Relaxed structures: R32 Ni3Se2(10-11) on P4/nmm CuMnAs(001)

4 cells of Ni3Se2(10-11) on 5 of CuMnAs(001), with [01-1-1] along [120]; the film is strained by +1.4% and +0.2% in the plane and −0.6% along its normal. The learned potential PET-MAD placed the film on the substrate, for up to three pairs of terminations. DFT then relaxed up to 6 Å on each side of the interface, with the rest of the substrate held and the rest of the film rigid, and the same atoms of each slab alone.

The interface (20 As, 20 Cu, 20 Mn, 36 Ni and 24 Se atoms), relaxed in r2SCAN+rVV10:
120
Lattice="3.7767 7.5535 0 -7.5535 3.7767 0 0 0 38.4" pbc="T T F"
As 0 0 7.472
As -3.777 3.777 7.472
As 0 3.777 7.472
As -3.777 7.553 7.472
As 0 7.553 7.472
Mn -1.888 1.888 7.947
Mn -5.665 5.665 7.947
Mn -1.888 5.665 7.947
Mn 1.888 5.665 7.947
Mn -1.888 9.442 7.947
Mn 0 0 9.956
Mn -3.777 3.777 9.956
Mn 0 3.777 9.956
Mn -3.777 7.553 9.956
Mn 0 7.553 9.956
As -1.888 1.888 10.431
As -5.665 5.665 10.431
As -1.888 5.665 10.431
As 1.888 5.665 10.431
As -1.888 9.442 10.431
Cu -3.777 1.888 12.086
Cu 0 1.888 12.086
Cu -5.665 3.777 12.086
Cu -1.888 3.777 12.086
Cu 1.888 3.777 12.086
Cu -3.777 5.665 12.086
Cu 0 5.665 12.086
Cu -1.888 7.553 12.086
Cu 1.888 7.553 12.086
Cu -3.777 9.442 12.086
As -7.547 3.776 13.769
As -3.781 3.775 13.778
As 0.002 3.779 13.768
As -3.78 7.551 13.763
As 0.003 7.553 13.764
Mn -1.886 1.891 14.225
Mn -5.665 5.667 14.23
Mn -1.885 5.665 14.227
Mn 1.89 5.668 14.218
Mn -1.889 9.432 14.238
Mn -3.743 3.773 16.301
Mn -0.049 3.78 16.273
Mn -3.76 7.518 16.269
Mn 0.009 7.55 16.259
Mn -3.763 11.32 16.279
As -1.883 1.888 16.713
As -1.869 5.624 16.719
As -5.644 5.677 16.723
As 1.933 5.679 16.725
As -1.961 9.419 16.739
Cu -0.001 1.884 18.241
Cu 1.83 3.774 18.233
Cu -1.913 7.54 18.247
Cu -0.055 9.397 18.226
Cu -5.581 3.825 18.292
Cu 0.066 5.746 18.297
Cu -3.696 5.569 18.426
Cu 2.005 7.501 18.368
Cu -2.071 3.675 18.525
Cu -3.865 9.37 18.543
Ni -4.101 3.227 20.249
Ni 1.493 5.041 20.304
Se -4.751 6.789 20.33
Se 0.923 8.633 20.309
Ni -0.492 0.86 20.365
Se -0.856 4.851 20.363
Ni -2.404 6.619 20.413
Se -2.672 10.502 20.411
Ni -1.811 2.929 21.264
Ni -3.729 8.623 21.302
Ni -5.653 4.915 21.392
Ni 0.002 6.782 21.403
Ni 0.038 9.139 22.424
Se 0.013 2.028 22.455
Se -3.722 3.957 22.462
Ni -1.819 5.306 22.484
Se 1.927 5.851 22.485
Ni -5.642 7.247 22.455
Se -1.869 7.707 22.48
Ni -3.718 10.969 22.486
Ni -0.396 1.04 24.545
Ni -4.163 2.92 24.543
Se -0.848 4.768 24.524
Se -4.642 6.67 24.504
Se 1.019 8.564 24.499
Se -2.733 10.437 24.524
Ni 1.499 4.808 24.553
Ni -2.284 6.699 24.552
Ni -1.825 2.904 25.578
Ni -5.602 4.792 25.578
Ni 0.063 6.681 25.578
Ni -3.714 8.569 25.578
Se 0.07 2.002 26.636
Se -3.707 3.891 26.636
Ni -1.806 5.27 26.613
Se 1.958 5.779 26.636
Ni -5.582 7.158 26.613
Se -1.819 7.668 26.636
Ni 0.083 9.047 26.613
Ni -3.694 10.935 26.613
Ni -0.368 1.016 28.675
Ni -4.145 2.904 28.675
Se -0.842 4.678 28.655
Ni 1.52 4.793 28.675
Se -4.619 6.566 28.655
Ni -2.257 6.681 28.675
Se 1.046 8.454 28.655
Se -2.73 10.343 28.655
Ni -1.83 2.79 29.761
Ni -5.607 4.679 29.761
Ni 0.059 6.567 29.761
Ni -3.718 8.456 29.761
Ni -1.978 5.153 30.588
Ni -5.755 7.042 30.588
Ni -0.09 8.93 30.588
Ni -3.867 10.819 30.588
Se 0.048 1.799 30.896
Se -3.728 3.688 30.896
Se 1.937 5.576 30.896
Se -1.84 7.465 30.896

The strained slab of R32 Ni3Se2(10-11) alone (36 Ni and 24 Se atoms), relaxed in r2SCAN+rVV10:
60
Lattice="3.7767 7.5535 0 -7.5535 3.7767 0 0 0 24" pbc="T T F"
Se -1.009 4.925 6.689
Se -4.786 6.813 6.689
Se 0.879 8.702 6.689
Se -2.897 10.59 6.689
Ni -0.594 1.052 6.974
Ni -4.371 2.941 6.974
Ni 1.294 4.829 6.974
Ni -2.483 6.717 6.974
Ni -1.915 3.011 7.811
Ni -5.692 4.899 7.811
Ni -0.027 6.787 7.811
Ni -3.804 8.676 7.811
Se 0.011 2.099 8.921
Se -3.766 3.987 8.921
Ni -1.824 5.319 8.885
Se 1.9 5.875 8.921
Ni -5.601 7.208 8.885
Se -1.877 7.764 8.921
Ni 0.064 9.096 8.885
Ni -3.712 10.985 8.885
Se -0.862 4.788 10.94
Se -4.639 6.677 10.94
Se 1.026 8.565 10.94
Se -2.751 10.453 10.94
Ni -0.394 1.042 10.966
Ni -4.17 2.931 10.966
Ni 1.495 4.819 10.966
Ni -2.282 6.707 10.966
Ni -1.834 2.919 12.002
Ni -5.61 4.807 12.002
Ni 0.055 6.695 12.002
Ni -3.722 8.584 12.002
Ni -1.814 5.285 13.037
Ni -5.591 7.173 13.037
Ni 0.074 9.062 13.037
Ni -3.702 10.95 13.037
Se 0.061 2.017 13.06
Se -3.715 3.906 13.06
Se 1.95 5.794 13.06
Se -1.827 7.682 13.06
Ni -0.377 1.031 15.099
Ni -4.153 2.919 15.099
Se -0.85 4.692 15.079
Ni 1.512 4.807 15.099
Se -4.627 6.581 15.079
Ni -2.265 6.696 15.099
Se 1.038 8.469 15.079
Se -2.739 10.357 15.079
Ni -1.838 2.805 16.185
Ni -5.615 4.694 16.185
Ni 0.05 6.582 16.185
Ni -3.726 8.47 16.185
Ni -1.986 5.168 17.012
Ni -5.763 7.057 17.012
Ni -0.098 8.945 17.012
Ni -3.875 10.833 17.012
Se 0.04 1.814 17.32
Se -3.737 3.703 17.32
Se 1.929 5.591 17.32
Se -1.848 7.479 17.32

The interface (20 As, 20 Cu, 20 Mn, 36 Ni and 24 Se atoms), relaxed in r2SCAN+rVV10:
120
Lattice="3.7767 7.5535 0 -7.5535 3.7767 0 0 0 38.4" pbc="T T F"
Cu -3.777 1.888 7.413
Cu 0 1.888 7.413
Cu -5.665 3.777 7.413
Cu -1.888 3.777 7.413
Cu 1.888 3.777 7.413
Cu -3.777 5.665 7.413
Cu 0 5.665 7.413
Cu -1.888 7.553 7.413
Cu 1.888 7.553 7.413
Cu -3.777 9.442 7.413
As 0 0 9.068
As -3.777 3.777 9.068
As 0 3.777 9.068
As -3.777 7.553 9.068
As 0 7.553 9.068
Mn -1.888 1.888 9.543
Mn -5.665 5.665 9.543
Mn -1.888 5.665 9.543
Mn 1.888 5.665 9.543
Mn -1.888 9.442 9.543
Mn 0 0 11.552
Mn -3.777 3.777 11.552
Mn 0 3.777 11.552
Mn -3.777 7.553 11.552
Mn 0 7.553 11.552
As -1.888 1.888 12.027
As -5.665 5.665 12.027
As -1.888 5.665 12.027
As 1.888 5.665 12.027
As -1.888 9.442 12.027
Cu -3.775 1.895 13.68
Cu 0.023 1.895 13.676
Cu -5.648 3.764 13.677
Cu -1.87 3.764 13.664
Cu -3.781 5.658 13.66
Cu 0.013 5.672 13.656
Cu -5.661 7.553 13.667
Cu -1.876 7.576 13.662
Cu 1.899 7.573 13.669
Cu -3.773 9.453 13.666
As -7.525 3.782 15.322
As -3.762 3.76 15.338
As 0.041 3.783 15.344
As -3.769 7.57 15.305
As 0.022 7.583 15.33
Mn -1.862 5.678 15.64
Mn 1.882 5.696 15.737
Mn -1.823 1.928 15.784
Mn -5.609 5.647 15.782
Mn -1.897 9.419 15.848
Mn -3.76 3.745 17.927
Mn -7.492 3.79 17.895
Mn -3.654 7.579 17.87
Mn -0.039 7.634 17.918
Mn 0.066 3.793 17.959
As -1.893 5.572 18.063
As 1.787 5.816 18.217
As -1.726 1.887 18.265
As -5.405 5.782 18.258
As -1.933 9.46 18.348
Ni -0.914 2.797 20.419
Ni 1.264 6.569 20.44
Se -3.257 3.085 20.541
Ni -4.656 4.959 20.454
Ni -2.525 8.619 20.516
Se -6.977 4.726 20.59
Se -1.096 6.743 20.608
Se -4.845 8.498 20.699
Ni -2.201 4.888 21.553
Ni -6.05 6.707 21.55
Ni -0.231 8.664 21.588
Ni -4.045 10.44 21.682
Ni -0.328 1.505 22.64
Se -0.362 3.876 22.587
Ni 1.582 5.257 22.649
Se -4.089 5.842 22.625
Ni -2.141 7.215 22.624
Se 1.583 7.644 22.628
Ni -4.068 3.495 22.651
Se -2.127 9.582 22.692
Se -3.089 2.878 24.683
Ni -0.74 2.902 24.71
Se -6.865 4.766 24.685
Ni -4.511 4.817 24.715
Se -1.197 6.64 24.681
Ni 1.146 6.67 24.721
Se -4.975 8.528 24.688
Ni -2.62 8.562 24.728
Ni -2.169 4.777 25.747
Ni -5.946 6.666 25.747
Ni -0.281 8.554 25.747
Ni -4.057 10.442 25.747
Ni -0.261 1.478 26.782
Ni -4.038 3.367 26.782
Se -0.274 3.876 26.805
Ni 1.627 5.255 26.782
Se -4.051 5.764 26.805
Ni -2.149 7.144 26.782
Se 1.614 7.653 26.805
Se -2.163 9.541 26.805
Se -3.074 2.774 28.824
Ni -0.712 2.889 28.844
Se -6.851 4.663 28.824
Ni -4.489 4.778 28.844
Se -1.186 6.551 28.824
Ni 1.176 6.666 28.844
Se -4.963 8.439 28.824
Ni -2.6 8.554 28.844
Ni -2.173 4.664 29.93
Ni -5.95 6.552 29.93
Ni -0.285 8.441 29.93
Ni -4.062 10.329 29.93
Ni -0.433 1.362 30.757
Ni -4.21 3.25 30.757
Ni 1.455 5.139 30.757
Ni -2.322 7.027 30.757
Se -0.295 3.673 31.065
Se -4.072 5.561 31.065
Se 1.593 7.45 31.065
Se -2.184 9.338 31.065
